Relaxed structures from a DFT study of an adlayer of MoCp on Si-terminated hexagonal MoSi2(10-11)

They can include metastable forms and reference structures, such as a clean host or a free molecule. Learned potentials proposed many of the starting structures, and made any amorphous part.

A slab (C25H25Mo23Si42), relaxed in rev-vdW-DF2 with the first 27 atoms held:
115
Lattice="10.3614 0 0 -1.1248 10.3002 0 0 0 27.5" pbc="T T F"
Si 4.466 0.665 6
Si 9.451 2.389 6.018
Si 7.545 4.098 6
Si 2.169 5.822 6.018
Si 0.262 7.532 6
Si 5.248 9.255 6.018
Si 1.502 1.751 6.596
Si 4.58 5.184 6.596
Si 7.659 8.617 6.596
Si 7.383 1.099 7.139
Mo 5.476 2.832 7.148
Si 0.1 4.532 7.139
Mo 8.555 6.265 7.148
Si 3.179 7.965 7.139
Mo 1.273 9.699 7.148
Mo 9.818 0.487 7.717
Mo 2.536 3.92 7.717
Mo 5.614 7.354 7.717
Si 3.408 1.566 8.296
Mo 8.417 3.292 8.287
Si 6.487 4.999 8.296
Mo 1.134 6.726 8.287
Si -0.796 8.433 8.296
Mo 4.213 10.159 8.287
Si 0.491 2.657 8.839
Si 3.57 6.09 8.839
Si 6.649 9.524 8.839
Si 1.397 0.358 9.373
Si 6.355 2.087 9.397
Si 4.482 3.797 9.356
Si 9.431 5.538 9.398
Si 7.542 7.228 9.373
Si 2.187 8.964 9.402
Si 8.718 1.468 10.068
Si 1.455 4.913 10.065
Si 4.556 8.338 10.114
Mo 2.338 2.557 10.525
Mo 5.41 5.971 10.524
Mo 8.501 9.417 10.502
Si 4.303 0.795 10.614
Si 7.346 4.223 10.62
Si 0.069 7.673 10.59
Mo 9.803 3.613 11.099
Mo 2.48 7.075 11.101
Mo 6.714 0.16 11.165
Mo 5.265 3.035 11.585
Mo 8.34 6.424 11.585
Si 0.305 1.316 11.685
Si 3.38 4.737 11.718
Mo 1.059 9.974 11.692
Si 6.496 8.041 11.88
Si 0.381 5.766 12.246
Si 7.711 2.367 12.278
Si 3.498 9.298 12.373
Si 3.272 1.852 12.803
Si 9.092 8.441 12.776
Si 8.549 0.057 12.943
Si 6.107 5.074 12.874
Si 4.295 6.96 12.931
Si 1.325 3.51 13.028
H 0.935 8.448 13.711
Mo 9.703 2.146 13.9
Mo 2.233 5.865 13.95
Mo 5.529 9.069 13.917
Mo 0.842 0.009 13.957
Mo 3.946 3.95 14.185
H 7.65 4.248 14.45
C 1.152 7.832 14.591
H 7.496 6.956 14.728
H -0.694 6.637 14.938
C 8.311 3.594 15.017
H 3.186 8.53 14.954
H 5.25 1.449 15.121
H -0.217 4.801 15.069
C 0.355 6.81 15.157
C 6.852 7.685 15.213
C 2.422 7.804 15.181
H 7.139 1.714 15.305
C 9.629 3.916 15.378
H 8.144 9.485 15.395
C 8.051 2.266 15.472
H 4.98 6.523 15.497
H 2.621 1.749 15.575
C 4.789 2.316 15.596
C 5.508 7.458 15.626
C 7.182 9.022 15.563
C 3.381 2.472 15.81
C 5.41 3.51 16.038
C -0.177 2.821 16.103
H 6.459 3.75 16.058
C 1.154 6.146 16.119
C 2.436 6.747 16.131
H 1.105 0.918 16.222
C 9.198 1.805 16.179
C 5.021 8.647 16.238
C 6.053 9.613 16.192
C 0.337 10.179 16.251
H 3.72 0.195 16.38
C 3.159 3.731 16.429
C 4.41 4.372 16.546
H 7.112 0.297 16.64
H 0.799 2.787 16.57
H 9.299 0.875 16.724
H 4.06 8.797 16.716
H 2.219 4.104 16.8
H 0.805 5.369 16.791
H 3.217 6.537 16.848
C 1.704 10.032 16.788
H 4.621 5.317 17.028
H 8.816 9.219 17.166
C -0.468 9.334 17.163
C 1.697 9.187 17.864
C 0.348 8.747 18.094
H 2.566 8.887 18.451
H 0.021 8.084 18.895

A slab (C30H30Mo24Si42), relaxed in rev-vdW-DF2 with the first 27 atoms held:
126
Lattice="10.3614 0 0 -1.1248 10.3002 0 0 0 27.5" pbc="T T F"
Si 4.466 0.665 6
Si 9.451 2.389 6.018
Si 7.545 4.098 6
Si 2.169 5.822 6.018
Si 0.262 7.532 6
Si 5.248 9.255 6.018
Si 1.502 1.751 6.596
Si 4.58 5.184 6.596
Si 7.659 8.617 6.596
Si 7.383 1.099 7.139
Mo 5.476 2.832 7.148
Si 0.1 4.532 7.139
Mo 8.555 6.265 7.148
Si 3.179 7.965 7.139
Mo 1.273 9.699 7.148
Mo 9.818 0.487 7.717
Mo 2.536 3.92 7.717
Mo 5.614 7.354 7.717
Si 3.408 1.566 8.296
Mo 8.417 3.292 8.287
Si 6.487 4.999 8.296
Mo 1.134 6.726 8.287
Si -0.796 8.433 8.296
Mo 4.213 10.159 8.287
Si 0.491 2.657 8.839
Si 3.57 6.09 8.839
Si 6.649 9.524 8.839
Si 1.385 0.368 9.368
Si 6.391 2.111 9.405
Si 4.481 3.778 9.375
Si 9.443 5.52 9.408
Si 7.552 7.229 9.374
Si 2.136 8.974 9.399
Si 4.514 8.332 10.03
Si 8.763 1.478 10.1
Si 1.443 4.89 10.06
Mo 2.34 2.536 10.519
Mo 5.429 5.976 10.54
Mo 8.478 9.406 10.515
Si 4.284 0.812 10.559
Si 7.365 4.225 10.642
Si 0.067 7.662 10.622
Mo 6.689 0.212 11.083
Mo 9.799 3.609 11.13
Mo 2.506 7.043 11.072
Mo 1.069 9.889 11.568
Mo 5.26 3.069 11.67
Si 3.385 4.732 11.664
Mo 8.341 6.501 11.672
Si 6.402 8.151 11.691
Si 0.332 1.22 11.87
Si 3.512 9.229 12.211
Si 0.401 5.763 12.28
Si 7.654 2.393 12.361
Si 3.181 1.579 12.766
Si 9.344 8.693 12.842
Si 8.543 0.067 12.861
Si 6.248 5.163 12.903
Si 4.412 6.933 12.903
Si 1.212 3.419 13.028
Mo 2.37 5.695 13.865
Mo 5.458 9.09 13.891
Mo 9.601 2.067 13.958
Mo 3.687 3.604 14.043
Mo 7.34 7.363 14.055
H 0.456 7.951 14.221
H 6.512 1.37 14.426
H 4.134 0.225 14.546
H 9.288 4.127 14.626
H 1.033 10.079 14.634
C 1.096 7.328 14.827
H 2.969 8.487 14.784
H 0.858 2.089 15.082
C 2.434 7.62 15.13
C 6.208 0.67 15.207
H 6.922 3.246 15.152
Mo 8.542 9.602 15.16
C 4.925 0.054 15.272
H -0.228 5.65 15.426
C 0.327 10.244 15.444
C 0.749 6.104 15.451
C 0.581 1.086 15.563
C 9.053 3.595 15.583
H 5.477 5.726 15.563
H 5.309 2.905 15.697
H 3.032 1.58 15.761
C 6.223 6.472 15.811
C 7.693 3.296 15.91
C 6.028 7.89 15.932
C 2.933 6.588 15.978
H 5.021 8.333 16.014
C 4.398 3.339 16.139
H 8.081 5.273 16.058
C 7.582 6.223 16.096
C 1.895 5.649 16.168
C 3.267 2.456 16.349
H 3.904 6.539 16.449
C 6.758 0.607 16.525
C 8.2 7.422 16.502
C 7.213 8.49 16.604
C 0.08 9.407 16.558
C 3.572 9.984 16.638
H 7.748 0.932 16.79
C 10.185 0.934 16.778
C 9.723 3.843 16.831
H 1.996 4.756 16.769
H 0.573 8.466 16.769
H 0.417 4.02 16.97
H 9.186 7.398 16.952
H 2.671 9.511 17.023
H 9.506 1.662 17.203
C 7.556 3.291 17.302
C 4.493 4.146 17.348
C 5.818 0.03 17.393
C -0.93 10.007 17.356
H 5.247 4.902 17.544
H 7.064 9.059 17.524
C 2.709 2.741 17.593
H 6.651 3.067 17.858
C 8.811 3.641 17.863
H 1.858 2.226 18.036
C 3.482 3.773 18.211
H 9.012 9.577 18.263
H 4.837 10.131 18.454
H 9.042 3.693 18.928
H 3.283 4.215 19.187

A slab (C30H30Mo24Si42), relaxed in rev-vdW-DF2 with the first 27 atoms held:
126
Lattice="10.3614 0 0 -1.1248 10.3002 0 0 0 27.5" pbc="T T F"
Si 4.466 0.665 6
Si 9.451 2.389 6.018
Si 7.545 4.098 6
Si 2.169 5.822 6.018
Si 0.262 7.532 6
Si 5.248 9.255 6.018
Si 1.502 1.751 6.596
Si 4.58 5.184 6.596
Si 7.659 8.617 6.596
Si 7.383 1.099 7.139
Mo 5.476 2.832 7.148
Si 0.1 4.532 7.139
Mo 8.555 6.265 7.148
Si 3.179 7.965 7.139
Mo 1.273 9.699 7.148
Mo 9.818 0.487 7.717
Mo 2.536 3.92 7.717
Mo 5.614 7.354 7.717
Si 3.408 1.566 8.296
Mo 8.417 3.292 8.287
Si 6.487 4.999 8.296
Mo 1.134 6.726 8.287
Si -0.796 8.433 8.296
Mo 4.213 10.159 8.287
Si 0.491 2.657 8.839
Si 3.57 6.09 8.839
Si 6.649 9.524 8.839
Si 1.403 0.361 9.367
Si 6.345 2.122 9.403
Si 4.465 3.805 9.378
Si 9.458 5.548 9.412
Si 7.554 7.233 9.373
Si 2.164 8.97 9.409
Si 8.735 1.457 10.002
Si 4.553 8.333 10.04
Si 1.489 4.889 10.053
Mo 2.349 2.546 10.543
Mo 5.414 5.996 10.511
Mo 8.502 9.408 10.532
Si 7.378 4.288 10.573
Si 0.075 7.674 10.624
Si 4.238 0.845 10.672
Mo 6.698 0.181 11.078
Mo 9.806 3.611 11.103
Mo 2.521 7.014 11.085
Mo 5.352 3.112 11.586
Mo 8.343 6.49 11.63
Mo 1.018 9.87 11.611
Si 0.241 1.245 11.71
Si 6.428 8.099 11.808
Si 3.392 4.669 11.857
Si 3.432 9.167 12.143
Si 7.752 2.406 12.158
Si 0.431 5.805 12.247
Si 8.526 0.131 12.825
Si 1.408 3.483 12.806
Si 6.263 5.272 12.772
Si 9.133 8.578 12.928
Si 4.345 6.904 13.07
H 4.473 1.358 13.382
Si 1.841 1.151 13.572
H 1.439 8.386 13.781
H 9.341 5.044 13.933
Mo 5.29 9.323 13.854
Mo 9.664 2.158 13.983
Mo 2.202 5.61 14.068
C 5.016 0.837 14.173
H 6.938 1.884 14.211
H 7.067 3.787 14.406
Mo 6.984 7.207 14.458
C 6.312 1.123 14.626
C 9.237 4.202 14.607
C 1.513 7.679 14.602
H -0.573 6.89 14.728
C 8.013 3.545 14.879
H 2.375 9.709 14.903
Mo 8.008 9.412 14.954
C 3.376 10.099 14.985
C 0.45 6.87 15.084
Mo 1.955 3.011 15.228
H 3.608 7.869 15.299
C 2.643 7.419 15.423
C -0.148 3.634 15.504
H 0.773 4.357 15.639
C 6.628 0.259 15.726
H 4.945 2.481 15.739
H 6.01 4.695 15.925
C 8.188 2.714 16.014
C 4.354 9.749 15.953
H 0.279 0.571 16.061
C 6.44 5.658 16.171
C 4.039 2.618 16.311
H 8.636 5.271 16.319
C 7.811 5.96 16.344
C 0.901 6.226 16.264
H 7.489 0.329 16.387
C 9.526 2.762 16.41
H 4.634 6.928 16.399
C 5.707 6.855 16.381
H 7.396 2.205 16.544
C 2.256 6.539 16.456
H 3.202 0.543 16.63
H 4.067 4.803 16.632
H 0.927 8.979 16.58
C 3.125 1.611 16.75
C 7.94 7.326 16.694
C 6.633 7.884 16.746
C 3.561 3.863 16.775
H 4.222 9.045 16.768
C -1.024 10.067 16.797
H 0.284 5.655 16.951
H 8.869 7.785 17.025
H 9.954 2.234 17.249
H 6.386 8.831 17.206
C 0.092 9.256 17.214
H 2.865 6.227 17.298
C 2.106 2.235 17.507
C 2.367 3.626 17.515
H 1.31 1.706 18.023
H 1.757 4.373 18.016
C 8.508 10.235 17.98
H 8.727 0.536 18.063
C -0.09 8.889 18.54
C 9.058 9.488 19.012
H 0.575 8.257 19.129
H 8.642 9.377 20.012

A slab (C30H30Mo24Si42), relaxed in rev-vdW-DF2 with the first 27 atoms held:
126
Lattice="10.3614 0 0 -1.1248 10.3002 0 0 0 27.5" pbc="T T F"
Si 4.466 0.665 6
Si 9.451 2.389 6.018
Si 7.545 4.098 6
Si 2.169 5.822 6.018
Si 0.262 7.532 6
Si 5.248 9.255 6.018
Si 1.502 1.751 6.596
Si 4.58 5.184 6.596
Si 7.659 8.617 6.596
Si 7.383 1.099 7.139
Mo 5.476 2.832 7.148
Si 0.1 4.532 7.139
Mo 8.555 6.265 7.148
Si 3.179 7.965 7.139
Mo 1.273 9.699 7.148
Mo 9.818 0.487 7.717
Mo 2.536 3.92 7.717
Mo 5.614 7.354 7.717
Si 3.408 1.566 8.296
Mo 8.417 3.292 8.287
Si 6.487 4.999 8.296
Mo 1.134 6.726 8.287
Si -0.796 8.433 8.296
Mo 4.213 10.159 8.287
Si 0.491 2.657 8.839
Si 3.57 6.09 8.839
Si 6.649 9.524 8.839
Si 1.384 0.376 9.366
Si 6.376 2.095 9.407
Si 4.477 3.782 9.372
Si 9.444 5.527 9.4
Si 7.566 7.227 9.372
Si 2.146 8.973 9.391
Si 1.454 4.886 10.045
Si 4.522 8.336 10.045
Si 8.762 1.473 10.099
Si 4.287 0.797 10.546
Mo 2.348 2.534 10.519
Mo 5.413 5.974 10.502
Si 7.367 4.214 10.587
Si 0.058 7.678 10.639
Mo 8.509 9.409 10.573
Mo 6.686 0.168 11.119
Mo 9.799 3.598 11.125
Mo 2.52 7.061 11.076
Mo 8.339 6.441 11.618
Mo 1.113 9.912 11.552
Mo 5.254 3.077 11.669
Si 3.39 4.742 11.68
Si 6.443 8.12 11.687
Si 0.363 1.23 11.906
Si 0.388 5.731 12.193
Si 3.473 9.264 12.308
Si 7.629 2.492 12.416
Si 8.607 0.225 12.723
Si 3.217 1.542 12.764
Si 6.32 5.123 12.754
Si 4.297 6.974 12.966
Si 1.164 3.399 13.076
Si 8.624 8.375 13.165
Mo 2.275 5.689 13.816
Mo 5.499 9.375 13.844
H 0.826 8.214 13.875
Mo 9.542 2.12 13.983
Mo 3.59 3.55 14.042
Mo 6.549 7.142 14.219
H -0.61 6.07 14.575
C 1.127 7.474 14.61
H 0.623 9.962 14.575
H 5.346 0.827 14.684
C 0.391 6.291 14.932
H 9.286 4.141 15.142
Mo 8.002 9.879 15.12
H 6.862 4.361 15.237
H 0.718 2.009 15.328
H 7.149 2.572 15.342
C 2.35 7.452 15.325
H 3.1 8.235 15.297
H 4.473 5.488 15.413
C -0.082 10.069 15.393
C 5.591 0.141 15.52
H 2.805 1.555 15.553
C 6.678 5.34 15.633
C 0.388 1.002 15.719
H 5.245 2.658 15.675
C 5.399 5.941 15.732
C 1.189 5.532 15.842
H 7.646 0.857 15.927
C 9.009 3.572 16.049
C 4.349 3.087 16.141
C 2.374 6.258 16.11
C 7.634 6.257 16.12
C 5.822 10.292 16.085
C 3.07 2.419 16.154
C 7.782 2.852 16.183
H 0.979 4.544 16.223
H 8.695 6.098 16.23
C 5.535 7.222 16.309
H -0.181 8.061 16.416
C -0.482 9.1 16.366
C 6.923 7.42 16.533
H 2.453 10.158 16.456
H 4.736 7.897 16.589
C 3.534 10.149 16.553
H 3.129 5.947 16.824
C 10.012 0.799 16.927
H 7.353 8.258 17.056
C 2.396 2.809 17.327
C 9.048 9.75 17.31
C 4.431 3.829 17.376
C 9.414 3.915 17.382
H 9.42 1.541 17.453
C 7.466 2.724 17.542
C 5.603 9.941 17.47
H 1.405 2.486 17.634
H 5.292 4.406 17.701
H -0.096 4.508 17.695
C 4.236 9.848 17.731
H 6.604 2.204 17.95
C 3.246 3.658 18.078
H 8.612 9.288 18.193
H 6.387 9.816 18.214
C 8.469 3.396 18.276
H 3.784 9.578 18.684
H 2.998 4.115 19.035
H 8.513 3.49 19.36

A slab (Mo18Si42), relaxed in rev-vdW-DF2 with the first 27 atoms held:
60
Lattice="10.3614 0 0 -1.1248 10.3002 0 0 0 27.5" pbc="T T F"
Si 4.466 0.665 6
Si 9.451 2.389 6.018
Si 7.545 4.098 6
Si 2.169 5.822 6.018
Si 0.262 7.532 6
Si 5.248 9.255 6.018
Si 1.502 1.751 6.596
Si 4.58 5.184 6.596
Si 7.659 8.617 6.596
Si 7.383 1.099 7.139
Mo 5.476 2.832 7.148
Si 0.1 4.532 7.139
Mo 8.555 6.265 7.148
Si 3.179 7.965 7.139
Mo 1.273 9.699 7.148
Mo 9.818 0.487 7.717
Mo 2.536 3.92 7.717
Mo 5.614 7.354 7.717
Si 3.408 1.566 8.296
Mo 8.417 3.292 8.287
Si 6.487 4.999 8.296
Mo 1.134 6.726 8.287
Si -0.796 8.433 8.296
Mo 4.213 10.159 8.287
Si 0.491 2.657 8.839
Si 3.57 6.09 8.839
Si 6.649 9.524 8.839
Si 1.392 0.373 9.373
Si 6.364 2.104 9.43
Si 4.471 3.806 9.373
Si 9.443 5.538 9.43
Si 7.549 7.239 9.373
Si 2.161 8.972 9.431
Si 8.768 1.481 10.084
Si 1.486 4.914 10.084
Si 4.564 8.348 10.086
Mo 2.342 2.558 10.477
Mo 5.421 5.992 10.477
Mo 8.5 9.425 10.477
Si 4.274 0.84 10.59
Si 7.354 4.274 10.59
Si 0.071 7.708 10.59
Mo 6.704 0.192 11.181
Mo 9.783 3.624 11.18
Mo 2.499 7.057 11.181
Mo 5.26 3.053 11.614
Mo 8.338 6.488 11.614
Mo 1.056 9.922 11.615
Si 0.318 1.28 11.829
Si 3.396 4.713 11.831
Si 6.475 8.147 11.831
Si 7.66 2.406 12.232
Si 0.377 5.84 12.231
Si 3.456 9.273 12.233
Si 8.775 0.019 12.826
Si 3.228 1.74 12.825
Si 1.494 3.454 12.826
Si 6.305 5.171 12.825
Si 4.574 6.886 12.828
Si 9.385 8.606 12.825
